Relaxed surfaces of GeMgAl2N4 (Pmn21)

Miller indices refer to the conventional cell with roughly a = 6.4 Å, b = 5.4 Å, c = 5.1 Å. A slab's termination, or an adsorbate's site, needn't be the most stable one. Unless it was free, the lattice is the bulk crystal's, which may come from another functional.

A (010) slab (8 Al, 4 Ge, 4 Mg and 16 N atoms), relaxed in r2SCAN:
32
Lattice="5.0778 0 0 0 6.39 0 0 0 23.4944" pbc="T T F"
N 3.036 3.195 7.181
Mg 5.036 3.195 7.203
N 3.228 0 7.439
Ge 4.969 0 7.621
Al 2.585 1.678 8.048
Al 2.585 4.712 8.048
N 0.682 1.513 8.162
N 0.682 4.877 8.162
N 3.198 1.71 9.897
N 3.198 4.68 9.897
Al 5.075 1.617 9.972
Al 5.075 4.773 9.972
N 0.681 3.195 10.694
Mg 2.584 0 10.812
Ge 2.554 3.195 10.782
N 0.472 0 10.877
N 3.011 3.195 12.618
Ge 0.015 0 12.713
Mg 0.045 3.195 12.682
N 3.22 0 12.8
Al 2.536 1.578 13.522
Al 2.536 4.812 13.522
N 0.66 1.485 13.598
N 0.66 4.905 13.598
N 3.221 1.682 15.332
N 3.221 4.708 15.332
Al 0.046 1.517 15.447
Al 0.046 4.873 15.447
Ge 2.43 3.195 15.874
N 0.689 3.195 16.055
N 0.497 0 16.313
Mg 2.497 0 16.291

A (110) slab (12 Al, 6 Ge, 6 Mg and 24 N atoms), relaxed in r2SCAN:
48
Lattice="5.0778 0 0 0 8.395 0 0 0 26.0549" pbc="T T F"
Mg 2.525 7.728 7.176
N 0.523 7.792 7.222
N 3.218 5.909 7.546
Al 4.973 6.175 7.715
N 0.676 2.32 8.302
Ge 0.041 0.606 8.5
Al 2.45 2.293 8.509
N 3.232 0.656 8.621
N 0.679 5.241 9.097
Ge 2.544 5.34 9.12
Al 0.008 3.544 9.528
N 3.202 3.624 9.475
N 0.664 0.075 10.209
Al 2.548 8.306 10.272
Mg 0.057 6.541 10.631
N 3.008 6.484 10.573
N 0.47 2.982 11.335
Mg 2.589 2.964 11.356
Al 0.016 1.136 11.607
N 3.202 1.017 11.663
Al 2.552 5.926 12.338
N 0.668 5.856 12.463
Ge 0.006 4.149 12.733
N 3.218 4.23 12.834
N 0.679 0.401 13.22
Ge 2.544 0.482 13.322
N 3.207 7.17 13.592
Al 0.013 7.1 13.717
Al 2.555 3.494 14.448
N 0.663 3.613 14.392
N 3.008 1.648 14.72
Mg 0.05 1.666 14.699
Mg 2.596 6.485 15.424
N 0.469 6.541 15.482
N 3.203 4.556 15.846
Al 0.01 4.719 15.783
Al 2.547 1.086 16.527
N 0.663 1.006 16.58
Ge 0.005 7.685 16.934
N 3.218 7.784 16.957
N 0.693 3.974 17.434
Al 4.989 2.337 17.546
Ge 2.58 4.024 17.555
N 3.215 2.311 17.753
Al 2.434 6.85 18.34
N 0.68 7.116 18.509
N 3.062 5.233 18.833
Mg 5.063 5.298 18.879

A (120) slab (20 Al, 10 Ge, 10 Mg and 40 N atoms), relaxed in r2SCAN:
80
Lattice="5.0778 0 0 0 13.8914 0 0 0 26.3314" pbc="T T F"
N 3.236 12.149 7.256
Ge 4.986 12.265 7.449
N 0.673 13.873 7.375
Al 2.459 13.759 7.555
N 3.212 3.692 7.756
Al 4.969 3.895 7.997
Mg 2.546 5.579 7.986
N 0.529 5.577 8.05
N 3.04 9.091 8.337
Mg 5.058 9.08 8.376
Al 2.588 10.824 8.526
N 0.678 11.061 8.525
N 3.19 0.888 8.857
Al 5.071 0.829 8.951
N 0.675 2.553 9.012
Ge 2.545 2.657 9.073
Ge 0.023 6.269 9.676
N 3.231 6.308 9.8
Al 2.575 8.09 9.8
N 0.679 7.976 9.941
N 3.188 11.597 10.204
Al 5.073 11.7 10.257
N 0.457 13.573 10.441
Mg 2.588 13.548 10.474
N 3.005 3.267 10.813
Mg 0.052 3.312 10.896
Al 2.554 5.125 11.094
N 0.67 5.251 11.113
N 3.206 8.865 11.439
Al 0.01 8.76 11.504
N 0.679 10.539 11.538
Ge 2.552 10.574 11.638
Ge 0.001 0.38 12.154
N 3.215 0.429 12.256
Al 2.55 2.197 12.321
N 0.663 2.089 12.419
N 3.206 5.701 12.782
Al 0.015 5.838 12.757
N 0.476 7.672 13.025
Mg 2.588 7.66 12.961
N 3.014 11.293 13.306
Mg 0.049 11.305 13.371
N 0.667 13.263 13.55
Al 2.553 13.127 13.574
N 3.202 2.984 13.913
Al 0.011 2.877 14.01
N 0.676 4.644 14.075
Ge 2.54 4.693 14.178
Ge 0.013 8.391 14.693
N 3.218 8.426 14.793
Al 2.549 10.205 14.827
N 0.667 10.099 14.892
N 3.209 13.713 15.218
Al 0.015 13.84 15.237
Mg 2.591 1.762 15.436
N 0.466 1.806 15.518
Mg 0.049 5.417 15.858
N 2.995 5.392 15.89
Al 2.534 7.264 16.074
N 0.649 7.368 16.127
N 3.218 10.989 16.39
Al 0.036 10.875 16.532
N 0.692 12.657 16.532
Ge 2.562 12.696 16.655
Ge 0.006 2.417 17.258
N 3.213 2.52 17.32
Al 2.533 4.244 17.38
N 0.651 4.185 17.475
N 3.217 7.903 17.807
Al 0.049 8.141 17.805
N 0.501 9.874 17.994
Mg 2.519 9.885 17.956
Al 2.43 1.178 18.334
Mg 0.007 13.386 18.345
N 3.068 13.387 18.281
N 0.673 1.381 18.575
Al 4.998 5.206 18.776
Ge 2.447 6.7 18.882
N 3.212 5.092 18.956
N 0.697 6.816 19.076

A (210) slab (16 Al, 8 Ge, 8 Mg and 32 N atoms), relaxed in r2SCAN:
64
Lattice="5.0778 0 0 0 12.6256 0 0 0 23.6741" pbc="T T F"
N 0.7 4.109 7.141
N 0.66 0.685 7.26
Mg 2.536 7.116 7.305
N 0.529 7.179 7.354
N 0.668 10.26 7.385
Ge 2.357 0.791 7.538
Al 2.397 3.98 7.513
Al 2.433 10.287 7.564
Mg 0.029 2.458 8.004
N 3.218 11.884 7.998
Al 0.063 5.541 8.062
Al 0.022 11.822 8.111
N 3.053 2.343 8.162
N 3.242 5.445 8.234
Ge 0.05 8.7 8.156
N 3.237 8.821 8.256
N 0.69 5.387 9.927
N 0.673 8.8 9.944
Ge 2.541 5.498 9.987
Al 2.545 8.661 10.046
N 0.459 11.873 10.02
N 0.661 2.354 10.091
Al 2.54 2.394 10.06
Mg 2.58 11.838 10.079
N 3.214 3.965 10.795
Ge 0.008 0.835 10.91
Al 0.027 3.939 10.895
N 3.031 7.05 10.906
Mg 0.066 7.079 10.89
Al 0.013 10.24 10.906
N 3.214 0.919 10.994
N 3.203 10.142 11.015
N 0.664 0.867 12.659
N 0.675 10.089 12.68
Al 2.552 0.769 12.768
Mg 2.604 3.929 12.784
N 0.492 3.959 12.768
Al 2.566 7.069 12.779
Ge 2.547 10.173 12.764
N 0.675 7.043 12.879
Al 0.006 2.347 13.628
Al 0.001 8.614 13.614
N 3.2 8.655 13.583
Mg 0.041 11.796 13.595
N 3.211 2.208 13.73
Ge 0.002 5.511 13.687
N 3.229 5.621 13.747
N 2.998 11.761 13.654
N 0.698 2.187 15.418
N 0.704 5.564 15.44
Ge 2.589 2.309 15.518
N 0.514 8.665 15.512
Al 2.602 5.468 15.612
Al 2.561 11.812 15.564
Mg 2.568 8.55 15.671
N 0.68 11.75 15.677
Al 4.972 0.722 16.11
Ge 4.896 10.217 16.136
Al 4.936 7.029 16.161
N 3.207 0.748 16.289
N 3.068 3.83 16.32
Mg 5.075 3.892 16.369
N 3.199 10.324 16.414
N 3.239 6.9 16.533

A (230) slab (28 Al, 14 Ge, 14 Mg and 56 N atoms), relaxed in r2SCAN:
112
Lattice="5.0778 0 0 0 22.0468 0 0 0 25.3824" pbc="T T F"
N 3.208 3.192 7.193
N 0.518 5.104 7.239
Mg 2.519 5.058 7.181
N 3.233 19.847 7.303
N 0.668 21.575 7.25
Al 4.961 3.434 7.414
Al 2.453 21.471 7.443
Ge 4.982 19.979 7.484
N 3.185 0.572 8.636
N 0.67 2.244 8.591
Ge 2.537 2.339 8.633
Al 5.067 0.525 8.731
Ge 0.039 6.058 8.724
N 3.047 16.938 8.709
Mg 5.062 16.909 8.748
Al 2.589 18.671 8.719
N 0.679 18.912 8.688
N 3.229 6.076 8.85
N 0.679 7.766 8.844
N 3.224 11.478 8.767
N 0.535 13.394 8.822
Mg 2.553 13.369 8.765
Al 2.455 7.721 9.036
Al 4.982 11.71 8.983
N 3.208 8.845 10.225
N 0.685 10.506 10.153
Ge 2.553 10.619 10.206
N 3.001 3.177 10.276
Al 2.544 5.038 10.327
N 0.66 5.198 10.3
Al 0.013 8.767 10.27
Al 2.579 16.091 10.27
N 3.19 19.634 10.303
Al 5.073 19.727 10.336
N 0.457 21.615 10.342
Mg 0.051 3.237 10.356
Ge 0.031 14.269 10.359
N 0.685 16.006 10.424
Mg 2.584 21.586 10.379
N 3.238 14.331 10.461
N 0.686 18.726 11.734
N 3.212 17.059 11.812
Ge 2.557 18.766 11.843
Al 2.547 2.286 11.903
N 3.198 5.854 11.907
Al 0.016 5.995 11.87
N 0.47 7.845 11.942
Mg 2.594 7.85 11.945
N 3.016 11.434 11.852
Mg 0.059 11.488 11.927
Al 2.565 13.31 11.899
N 0.681 13.442 11.902
Al 0.017 16.943 11.898
Ge 5.077 0.456 11.958
N 0.661 2.188 12.01
N 3.211 0.524 12.063
N 0.672 4.943 13.319
N 3.2 3.279 13.372
Ge 2.538 5.012 13.425
Mg 0.055 19.664 13.438
N 3.009 19.669 13.44
Al 0.008 3.182 13.479
Ge 0.018 8.748 13.539
Al 2.556 10.571 13.484
N 3.22 14.072 13.48
Al 0.026 14.204 13.484
Mg 2.598 16.027 13.456
N 0.477 16.08 13.53
Al 2.555 21.519 13.512
N 0.659 21.66 13.475
N 3.225 8.788 13.648
N 0.674 10.455 13.57
N 0.699 13.183 14.921
Mg 2.59 2.23 15.026
Mg 0.045 5.928 15.004
N 2.995 5.899 15.04
Al 2.534 7.787 15.046
N 3.224 11.508 14.958
Ge 2.57 13.245 15.023
N 3.199 0.27 15.083
Al 0.005 0.429 15.055
N 0.462 2.29 15.106
N 0.651 7.88 15.079
Al 0.04 11.423 15.113
Al 2.552 18.747 15.113
Ge 0.014 16.895 15.176
N 3.224 17.008 15.229
N 0.669 18.669 15.157
Al 4.994 19.793 16.346
Al 2.443 15.804 16.399
N 3.218 19.748 16.538
N 0.69 21.438 16.533
Mg 2.523 10.605 16.634
Mg 0.014 14.145 16.618
N 3.074 14.12 16.56
N 0.685 16.037 16.615
Ge 5.076 3.128 16.749
N 0.646 4.895 16.747
Al 2.528 4.942 16.652
N 3.218 8.602 16.694
Al 0.05 8.843 16.663
N 0.508 10.576 16.673
Ge 2.577 21.456 16.658
N 3.209 3.223 16.791
Al 4.992 6.043 17.94
Ge 2.443 7.535 17.898
Al 2.422 2.033 17.968
N 3.057 0.363 18.143
N 3.207 5.939 18.132
N 0.694 7.667 18.079
Mg 5.058 0.409 18.201
N 0.669 2.276 18.189

A (100) slab (8 Al, 4 Ge, 4 Mg and 16 N atoms), relaxed in r2SCAN with the first 16 atoms held:
32
Lattice="5.0778 0 0 0 5.4446 0 0 0 25.6213" pbc="T T F"
Ge 5.075 0.958 10.355
N 3.209 1.074 10.355
Mg 2.584 4.542 10.355
N 0.468 4.587 10.355
N 0.658 1.86 11.834
Al 0.006 3.624 11.947
Al 2.545 1.821 11.958
N 3.197 3.585 12.071
Mg 0.045 0.903 13.55
N 3.007 0.857 13.55
N 0.67 4.37 13.55
Ge 2.537 4.486 13.55
N 3.197 3.585 15.029
Al 2.545 1.821 15.142
Al 0.006 3.624 15.153
N 0.658 1.86 15.266
N 3.064 0.868 7.205
Mg 5.076 0.874 7.159
N 0.687 4.419 7.204
Ge 2.411 4.683 7.422
N 3.224 3.562 8.603
Al 2.545 1.819 8.726
Al 0.025 3.621 8.737
N 0.661 1.86 8.861
N 3.226 1.066 16.738
N 0.484 4.587 16.749
Ge 0.014 0.948 16.773
Mg 2.591 4.568 16.827
Al 2.49 2.04 18.14
N 0.7 1.858 18.225
Al 4.955 3.49 18.152
N 3.228 3.601 18.497

A (010) slab (12 Al, 6 Ge, 6 Mg and 24 N atoms), relaxed in r2SCAN with the first 22 atoms held:
48
Lattice="5.0778 0 0 0 6.39 0 0 0 28.939" pbc="T T F"
Mg 2.584 0 10.844
Ge 2.537 3.195 10.789
N 0.468 0 10.89
Mg 0.045 3.195 12.65
N 3.007 3.195 12.605
Ge 5.075 0 12.706
N 3.209 0 12.821
N 0.658 1.479 13.607
Al 2.545 1.603 13.568
Al 2.545 4.787 13.568
N 0.658 4.911 13.607
N 3.197 1.716 15.332
N 3.197 4.674 15.332
Al 0.006 1.592 15.371
Al 0.006 4.798 15.371
N 0.67 3.195 16.118
Ge 2.537 3.195 16.233
N 0.468 0 16.334
Mg 2.584 0 16.289
N 3.007 3.195 18.049
Mg 0.045 3.195 18.095
Ge 5.075 0 18.15
N 3.024 3.195 7.19
Mg 5.024 3.195 7.207
N 3.215 0 7.44
Ge 4.956 0 7.617
Al 2.573 1.676 8.056
Al 2.573 4.714 8.056
N 0.67 1.511 8.164
N 0.67 4.879 8.164
N 3.184 1.707 9.903
N 3.184 4.683 9.903
Al 5.06 1.614 9.969
Al 5.06 4.776 9.969
N 0.668 3.195 10.686
N 3.207 0 18.253
N 0.645 1.488 19.036
Al 2.522 1.581 18.97
Al 2.522 4.809 18.97
N 0.645 4.902 19.036
N 3.209 1.684 20.775
N 3.209 4.706 20.775
Al 0.034 1.519 20.883
Al 0.034 4.871 20.883
Ge 2.417 3.195 21.322
N 0.676 3.195 21.499
N 0.485 0 21.749
Mg 2.485 0 21.732
